Relaxed crystal structures

Ti4MoC4 (I4/m), relaxed in PBEsol:
{"group": "I4/m", "cell": {"a": 6.751, "c": 4.305}, "sites": [["Ti", "8h", 0.1901, 0.3917, 0], ["Mo", "2a", 0, 0, 0], ["C", "8h", 0.0981, 0.7019, 0]]}
